Relaxed structures: amorphous Hf62Y19Mg13Al6 oxide

A learned potential made each cell by melting and quenching, and DFT then relaxed it at 0 K.

A cell of the glass, with its volume free (Al2Hf22Mg5O61Y6), relaxed in r2SCAN+rVV10:
96
Lattice="10.5724 0 0 0 10.5724 0 0 0 10.5724" pbc="T T T"
Hf 4.187 6.231 0.423
Hf 7.115 5.38 0.619
Y 5.875 2.416 0.677
O 9.159 1.513 0.846
O 5.139 4.501 0.826
O 2.003 2.414 0.864
O 0.806 0.013 1.147
O 2.402 5.32 1.145
O 0.004 3.926 1.495
O 5.921 6.813 1.497
O 8.735 6.084 1.583
O 3.331 7.581 1.671
O 3.27 0.069 1.875
Hf 0.34 1.923 1.88
O 8.493 9.683 1.922
O 0.795 7.964 2.007
O 6.076 0.677 2.144
Mg 3.056 3.694 2.075
O 7.474 3.788 2.055
O 4.574 2.686 2.684
Mg 1.748 6.342 2.768
Y 9.284 7.876 2.797
Y 8.003 1.028 2.933
Hf 9.33 4.587 2.941
Hf 1.646 9.651 2.89
Hf 4.436 0.81 3.289
Y 4.743 7.594 3.334
O 1.147 0.984 3.506
O 9.64 2.554 3.617
Y 6.103 4.099 3.835
O 10.506 6.096 3.81
O 2.135 3.783 3.944
O 4.504 5.532 3.865
O 3.424 9.373 3.978
O 7.938 5.233 4.275
O 0.4 8.844 4.346
O 7.92 7.881 4.503
O 2.398 6.734 4.608
O 8.582 0.117 4.83
O 5.699 0.24 4.907
O 7.287 2.416 4.851
O 3.24 1.065 5.086
Hf 1.598 2.224 5.18
Hf 3.244 4.9 5.357
O 5.366 8.28 5.38
O 4.837 3.398 5.454
Hf 0.633 7.259 5.512
Al 7.912 6.421 5.579
Hf 7.175 9.468 5.611
Hf 9.106 2.005 5.737
Hf 3.989 9.83 5.935
O 10.421 3.51 6.009
O 0.285 0.968 6.263
Hf 5.981 2.033 6.422
O 9.508 6.314 6.388
O 6.67 5.542 6.536
O 2.553 3.277 6.613
O 1.45 5.694 6.771
O 2.346 9.265 6.908
O 7.448 7.899 6.987
O 3.914 5.899 7.068
O 7.075 0.245 7.156
O 10.393 8.519 7.335
O 4.555 0.808 7.383
O 8.154 2.756 7.437
Hf 5.573 6.907 7.511
Hf 10.312 4.797 7.638
O 4.958 8.836 7.708
Hf 0.755 10.333 7.834
O 5.512 3.136 8.031
Mg 6.984 4.453 8.219
Hf 3.543 2.61 8.321
Al 2.502 5.746 8.264
Hf 8.891 7.647 8.386
O 2.038 1.217 8.637
O 8.664 5.675 8.692
Mg 3.278 8.83 8.669
Hf 5.885 10.327 8.874
O 9.714 0.421 8.967
O 10.426 3.355 9.101
O 0.814 5.85 9.143
O 2.898 4.289 9.183
O 5.971 6.119 9.342
O 3.181 7.029 9.35
Hf 8.807 2.278 9.411
O 7.415 8.968 9.367
O 1.661 9.433 9.537
O 7.162 0.909 9.975
O 7.45 3.667 10.015
O 4.271 9.878 9.977
O 4.197 1.824 10.09
O 9.706 8.27 10.163
Mg 1.239 4.15 10.445
Y 1.185 7.557 10.529
Hf 2.636 0.493 10.561
Hf 8.747 10.021 10.557

A cell of the glass, with its volume free (Al2Hf22Mg4O63Y8), relaxed in r2SCAN+rVV10:
99
Lattice="10.7234 0 0 0 10.7234 0 0 0 10.7234" pbc="T T T"
Hf 0.517 6.422 0.137
O 10.624 4.41 0.179
Hf 3.733 7.506 0.201
O 6.731 1.246 0.297
O 7.659 7.477 0.375
O 5.324 8.949 0.468
O 2.528 9.228 0.759
Hf 0.862 2.724 0.919
Y 6.587 5.581 0.863
O 4.288 0.761 1.038
O 4.891 3.535 0.997
O 2.14 6.547 1.302
O 9.898 1.797 1.438
Al 6.295 2.538 1.356
Hf 9.117 8.342 1.466
O 1.834 1.002 1.638
O 7.587 3.639 1.625
O 8.079 10.209 1.617
Hf 5.945 10.428 1.585
O 4.632 6.563 1.762
O 10.007 6.523 1.887
O 10.577 9.748 2.156
O 1.899 3.658 2.279
Y 3.591 2.142 2.689
Hf 1.748 9.866 2.677
O 5.887 1.649 2.91
Hf 9.483 0.566 3.084
O 7.206 5.632 3.065
Hf 3.016 6.281 3.079
Al 7.999 3.927 3.318
O 5.764 9.471 3.301
O 2.991 8.244 3.41
O 8.969 8.189 3.547
O 3.195 0.126 3.805
O 8.509 2.225 3.778
O 1.115 6.018 3.78
O 0.507 1.079 3.86
Hf 9.875 6.429 3.959
O 9.544 4.453 4.142
O 4.179 4.944 4.16
Y 0.985 3.787 4.362
O 8.244 10.658 4.579
O 2.711 2.458 4.677
Hf 6.047 5.602 4.726
Hf 4.278 9.255 4.677
O 1.082 9.487 4.712
O 6.929 3.699 4.808
Hf 6.797 1.464 4.851
Y 7.317 8.712 4.858
O 5.338 7.527 5.114
O 7.918 6.518 5.365
Hf 1.753 0.771 5.452
O 5.765 10.445 5.65
Mg 9.135 3.116 5.743
O 1.805 4.829 6.035
O 0.248 2.461 6.082
O 10.487 6.853 6.056
O 5.301 2.154 6.171
Y 3.647 3.687 6.253
Hf 0.017 8.941 6.264
O 3.297 10.058 6.325
O 7.935 1.773 6.58
O 5.566 4.987 6.694
O 8.735 8.818 6.717
O 0.274 0.111 6.985
O 3.134 7.043 6.979
O 2.611 1.77 7.207
O 8.707 4.547 7.184
Hf 8.639 6.622 7.213
Hf 4.697 0.595 7.396
Mg 8.217 10.71 7.432
Hf 1.453 5.96 7.63
Y 6.784 3.345 7.652
O 0.992 8.414 7.894
Mg 2.936 8.82 7.896
Hf 0.748 2.02 8.043
Hf 4.733 6.362 8.002
O 6.836 7.052 8.029
O 3.327 4.759 8.213
O 6.351 10.597 8.215
O 0.7 4.029 8.33
O 4.981 2.512 8.729
O 10.094 6.247 8.794
O 9.508 2.274 8.9
O 3.51 10.504 8.868
O 4.478 8.095 9.001
Hf 9.472 4.281 9.178
O 8.783 9.951 9.233
Mg 0 9.508 9.262
Y 6.694 8.77 9.428
O 7.512 4.341 9.625
O 2.109 6.654 9.579
O 0.777 0.59 9.736
Hf 4.003 3.732 9.864
O 4.849 5.709 9.995
O 2.384 2.586 10.236
Y 8.763 0.95 10.511
Hf 2.727 0.318 10.561
O 10.501 8.246 10.711

A cell of the glass, with its volume free (Al2Hf23Mg5O63Y6), relaxed in r2SCAN+rVV10:
99
Lattice="10.6986 0 0 0 10.6986 0 0 0 10.6986" pbc="T T T"
O 7.471 9.537 0.071
O 9.506 1.283 0.327
O 0.963 2.365 0.432
O 3.283 5.082 0.421
O 6.219 4.832 0.518
O 4.057 9.928 0.453
O 3.884 2.591 0.719
Hf 9.38 8.53 0.664
O 8.874 4.379 0.754
Mg 1.526 6.18 1
O 7.78 7.237 0.979
O 2.439 7.978 1.036
O 6.397 1.106 1.09
O 1.21 10.507 1.116
Y 5.968 8.532 1.249
O 10.572 7.221 1.477
Mg 7.339 3.798 1.804
Mg 4.314 4.028 2.037
Hf 2.658 9.693 2.224
Y 10.534 1.182 2.338
O 9.431 9.814 2.297
O 8.412 2.358 2.862
O 4.336 8.348 2.905
O 4.198 0.163 2.982
O 1.824 5.864 2.974
Hf 6.751 1.208 3.12
O 5.857 3.07 3.143
O 6.775 9.577 3.237
O 3.013 3.374 3.337
O 4.767 5.606 3.305
O 0.214 3.085 3.404
O 7.831 4.904 3.376
Mg 0.092 7.042 3.358
O 1.566 0.421 3.626
O 1.729 8.403 3.773
Al 8.516 9.464 3.766
Hf 3.352 6.877 3.922
O 9.131 7.876 4.216
Hf 9.219 3.731 4.29
Hf 1.573 4.3 4.251
O 8.412 0.427 4.477
Hf 6.19 4.885 4.506
O 10.343 5.408 4.521
Hf 5.028 9.523 4.524
Y 3.568 1.666 4.563
O 5.675 0.874 4.853
Hf 1.258 9.829 5.182
O 6.662 6.622 5.382
O 4.231 7.811 5.496
O 3.306 10.262 5.484
O 2.662 5.682 5.591
Hf 8.767 6.582 5.709
O 10.052 9.806 5.832
O 2.218 3.092 5.867
O 8.136 4.586 5.879
O 10.138 2.696 5.998
O 5.305 3.947 6.102
O 6.176 9.525 6.24
Hf 9.207 0.9 6.294
O 7.483 1.999 6.492
O 1.237 0.779 6.695
O 1.624 8.809 6.84
O 10.491 6.628 6.942
Hf 6.081 0.661 6.96
O 4.216 1.374 7.025
Hf 3.58 4.31 7.024
Mg 2.874 7.345 6.992
Al 0.91 2.54 7.086
O 8.175 7.757 7.203
Y 5.944 7.587 7.258
Hf 2.901 10.587 7.608
Y 7.374 3.803 7.756
O 4.229 6.09 7.809
Y 10.047 8.707 7.857
O 8.343 10.658 7.854
O 1.607 4.019 8.082
O 4.098 9.009 8.127
O 10.679 1.966 8.593
Hf 0.349 5.743 8.642
O 9.272 4.643 8.781
O 6.722 5.727 8.782
O 4.195 3.749 8.903
O 5.98 0.725 9.045
O 1.944 6.948 8.972
O 1.767 9.728 9.177
O 2.753 1.329 9.357
O 7.965 2.536 9.44
O 9.664 7.105 9.645
Hf 8.013 0.489 9.821
O 9.901 9.856 9.804
Hf 4.894 5.458 9.865
Hf 3.101 8.357 9.908
Hf 0.78 0.56 10.024
Hf 9.848 3.172 10.203
Hf 2.453 3.404 10.172
Hf 8.105 5.818 10.32
O 4.92 7.429 10.284
O 0.751 4.737 10.423
Hf 4.744 1.029 10.624

A cell of the glass, with its volume free (Al3Hf22Mg5O64Y7), relaxed in r2SCAN+rVV10:
101
Lattice="10.8442 0 0 0 10.8442 0 0 0 10.8442" pbc="T T T"
O 9.917 9.179 0.026
O 10.032 6.551 0.234
Hf 5.764 10.814 0.245
O 4.638 1.702 0.424
O 4.152 9.686 0.357
Hf 5.703 5.574 0.475
O 1.945 5.128 0.685
O 7.121 3.873 0.847
O 7.15 1.318 0.942
O 7.076 9.469 1.138
O 9.859 4.267 1.242
O 4.525 7.057 1.336
O 9.484 1.294 1.472
O 1.782 2.147 1.46
O 1.159 7.729 1.515
O 4.654 4.243 1.569
O 7.118 6.557 1.606
Hf 3.058 8.534 1.568
Mg 0.198 9.611 1.599
Hf 0.391 5.873 1.85
Mg 2.826 3.824 2.006
Hf 5.757 2.63 2.107
Hf 10.8 2.661 2.091
O 1.934 10.12 2.255
Hf 7.989 10.808 2.436
Y 8.248 5.016 2.717
O 5.971 0.603 2.942
O 1.097 4.266 3.058
O 9.928 6.518 3.145
Y 5.953 7.759 3.08
O 9.811 9.859 3.123
O 4.03 8.94 3.313
O 4.023 2.606 3.429
Y 2.631 0.815 3.491
O 6.919 3.464 3.522
O 0.546 1.604 3.711
O 9.628 3.527 3.934
O 7.325 9.367 3.896
O 7.502 6.532 4.246
O 8.254 0.866 4.327
O 4.993 6.434 4.569
Y 9.151 7.872 4.596
Hf 10.241 0.229 4.789
Hf 0.69 3.398 5.014
Hf 6.203 10.815 5.016
Al 3.813 9.137 5.073
O 3.973 0.097 5.249
Hf 8.044 2.806 5.191
O 2.51 4.574 5.174
O 1.323 10.506 5.393
O 6.038 2 5.456
O 2.275 2.147 5.514
Hf 4.266 2.992 5.487
Al 6.453 5.833 5.505
O 2.62 7.915 5.486
O 5.435 8.959 5.726
O 10.158 1.921 5.898
Hf 3.48 6.078 5.864
O 0.037 7.041 5.931
O 7.63 4.57 6.019
O 9.843 9.532 5.989
O 5.048 4.683 6.336
Hf 0.866 8.761 6.494
O 0.118 4.005 6.897
O 7.021 10.646 6.89
Hf 2.51 0.753 7.04
O 6.729 6.822 6.966
O 8.112 2.238 7.154
O 4.068 2.153 7.328
Mg 0.641 5.791 7.285
O 2.571 9.589 7.446
Hf 6.448 8.686 7.612
O 2.667 5.927 7.661
Hf 10.001 2.489 7.938
O 0.767 1.139 8.048
Al 7.166 1.098 8.183
Y 6.877 4.752 8.203
O 0.119 8.629 8.363
O 4.909 8.38 8.716
O 7.965 8.8 8.886
Mg 9.513 9.938 9.047
O 3.258 0.615 9.081
O 6.51 2.626 9.128
O 8.824 3.949 9.086
O 5.946 0.171 9.19
O 8.718 0.97 9.203
O 0.677 5.857 9.2
Hf 4.446 2.449 9.35
Hf 3.296 9.325 9.318
O 2.558 3.236 9.546
O 4.716 4.67 9.601
Hf 2.678 5.29 9.621
O 6.956 6.179 9.829
O 2.641 7.485 10.078
O 10.549 2.625 10.161
Mg 10.25 4.762 10.153
Hf 0.576 7.842 10.151
Y 1.51 1.291 10.268
O 1.556 9.766 10.459
Hf 8.42 2.522 10.663
Y 8.121 7.774 10.826

A cell of the glass, with its volume free (Al2Hf23Mg4O65Y8), relaxed in r2SCAN+rVV10:
102
Lattice="10.9487 0 0 0 10.9487 0 0 0 10.9487" pbc="T T T"
O 6.112 5.477 0.104
O 3.421 3.901 0.24
O 8.429 7.139 0.448
O 9.244 1.179 0.778
O 6.913 10.659 0.765
Hf 10.457 3.191 0.943
Hf 10.864 10.726 0.949
O 0.823 1.577 0.952
Hf 2.058 5.423 1.007
Hf 4.896 6.898 1.012
O 10.004 5.271 1.145
O 6.713 3.031 1.214
Hf 4.753 10.669 1.28
Hf 2.667 2.328 1.4
Hf 10.352 7.279 1.369
Hf 7.308 8.661 1.44
O 1.02 9.001 1.486
Y 7.802 5.019 1.709
O 9.369 9.24 1.657
O 5.06 8.802 1.849
Hf 7.621 1.535 1.996
O 1.283 3.796 1.976
O 2.935 0.126 2.068
O 3.675 6.003 2.306
O 6.595 6.874 2.313
O 9.098 3.177 2.474
O 1.053 6.535 2.46
O 5.745 0.8 2.794
O 3.343 2.667 3.171
O 10.759 10.873 3.171
O 9.524 7.192 3.316
Hf 1.879 9.808 3.285
O 7.498 9.127 3.421
Hf 9.482 9.258 3.802
O 7.604 5.011 3.934
O 7.781 1.822 4.003
Mg 3.717 6.829 4.104
O 3.181 8.831 4.346
Hf 0.348 6.541 4.379
O 0.441 8.714 4.449
Y 7.202 7.121 4.454
O 1.883 0.532 4.605
Hf 8.76 3.56 4.615
Hf 5.934 1.449 4.74
O 10.379 4.816 4.699
Hf 3.067 2.304 5.047
Hf 10.857 0.643 5.212
O 4.973 3.12 5.241
O 2.235 6.205 5.16
O 9.105 10.65 5.246
O 5.27 6.379 5.404
O 4.215 0.698 5.539
O 10.298 2.425 5.559
O 8.783 8.153 5.845
O 6.124 8.833 5.873
O 6.785 0.766 6.379
O 1.999 3.238 6.409
O 7.708 3.495 6.406
Mg 0.237 4.079 6.357
O 0.146 6.705 6.414
Y 2.965 10.101 6.382
Hf 7.638 9.91 6.617
Al 5.209 7.595 6.681
O 0.79 10.783 6.837
Y 5.554 4.482 6.889
Hf 2.196 6.662 7.145
O 3.667 8.174 7.291
Hf 10.087 8.016 7.512
O 3.709 5.426 7.605
O 10.013 4.245 7.876
O 9.287 9.841 7.872
Mg 5.579 1.045 7.983
O 6.14 7.227 8.107
O 1.078 8.343 8.218
O 3.975 10.821 8.226
O 4.662 2.9 8.277
Hf 8.407 3.151 8.344
O 1.245 5.418 8.362
O 6.679 10.141 8.443
Y 2.56 3.633 8.638
Hf 0.256 0.27 8.714
O 9.66 1.5 8.673
O 6.955 4.648 8.757
O 9.182 6.812 8.828
O 1.884 1.54 8.877
Mg 5.182 9.095 9.119
O 6.985 1.891 9.261
Hf 10.537 5.239 9.567
Hf 7.232 6.534 9.612
Al 3.114 0.379 9.709
Y 8.168 0.089 9.771
O 10.138 10.081 10.17
Y 5.546 3.368 10.318
O 9.126 3.827 10.278
Y 1.969 8.463 10.296
O 1.53 10.604 10.291
O 0.902 4.033 10.47
O 3.915 9.745 10.517
O 6.2 8.065 10.593
O 0.623 6.76 10.749
O 3.282 6.773 10.769
O 4.08 1.363 10.939

A cell of the glass, with its volume free (Al2Hf23Mg5O63Y6), relaxed in r2SCAN+rVV10:
99
Lattice="10.7368 0 0 0 10.7368 0 0 0 10.7368" pbc="T T T"
O 2.44 1.413 0.22
Y 7.303 5.424 0.27
Hf 1.668 5.882 0.358
O 9.318 8.507 0.386
O 7.855 3.172 0.784
O 9.391 5.461 1.025
O 10.693 1.849 1.083
O 5.276 2.308 1.226
O 0.936 4.116 1.257
O 0.881 9.964 1.258
Mg 4.031 3.882 1.605
O 5.573 5.144 1.634
O 3.713 10.41 1.563
Hf 9.704 10.587 1.619
Hf 9.708 3.617 1.758
O 7.413 7.064 1.844
O 7.547 9.86 1.761
O 0.839 6.954 1.993
Hf 9.505 7.226 2.08
Hf 1.854 0.821 2.156
Hf 6.623 2.345 2.64
O 2.872 5.283 2.593
O 2.92 2.458 2.654
Hf 5.661 6.785 2.709
O 3.832 7.919 2.714
O 8.361 1.123 2.828
O 9.448 9.049 3.25
O 8.139 3.575 3.255
Mg 1.757 3.818 3.337
O 0.11 0.654 3.374
Hf 2.271 6.983 3.416
Hf 4.294 9.795 3.47
O 5.726 0.558 3.6
O 10.644 3.436 3.575
O 9.306 6.205 3.778
O 5.981 8.639 3.764
Hf 7.594 9.91 3.764
O 2.661 0.146 3.986
O 5.343 3.249 3.973
Mg 3.942 1.861 4.333
Hf 9.427 2.063 4.394
O 5.998 5.868 4.448
Mg 7.987 4.932 4.63
O 1.128 8.007 4.827
O 3.229 6.195 5.083
O 8.513 0.337 5.225
O 2.754 3.439 5.166
Hf 4.525 4.616 5.235
Y 0.566 10.239 5.241
O 7.752 8.599 5.497
O 3.947 9.041 5.546
Y 9.669 7.345 5.562
O 8.5 3.194 5.772
Mg 5.824 8.207 5.855
O 0.028 1.677 5.976
O 3.956 1.515 6.333
O 8.316 5.828 6.334
Hf 1.959 2.193 6.643
Y 2.458 7.524 6.613
O 1.947 0.077 6.802
O 9.958 9.163 6.824
Hf 8.019 10.06 6.943
O 0.54 3.972 6.988
O 5.323 4.33 7.001
O 6.006 10.061 6.993
Hf 3.997 10.441 7.213
Hf 9.546 2.985 7.422
O 0.347 6.793 7.43
O 5.734 7.071 7.459
Hf 7.114 5.589 7.818
O 8.664 1.077 7.969
Al 1.124 5.279 7.998
O 2.906 5.67 8.009
O 3.396 8.483 8.265
O 2.487 2.823 8.446
O 8.054 3.798 8.563
Hf 4.171 3.931 8.761
O 8.269 9.24 8.782
Hf 9.966 7.989 8.94
O 10.723 2.027 8.987
Al 9.938 0.445 9.15
O 8.316 6.566 9.127
Hf 4.584 7.136 9.232
O 0.254 9.805 9.175
O 3.62 10.697 9.177
O 5.187 2.36 9.339
O 5.596 5.302 9.454
O 0.697 4.783 9.595
Y 7.335 1.973 9.756
O 0.78 7.375 10.03
O 6.23 0.084 10.28
Hf 1.294 2.893 10.319
Y 2.094 9.227 10.254
O 5.915 7.891 10.45
O 8.876 0.41 10.562
O 3.122 4.239 10.566
Hf 7.38 9.215 10.634
Hf 4.449 0.891 10.718
O 3.221 7.158 10.735
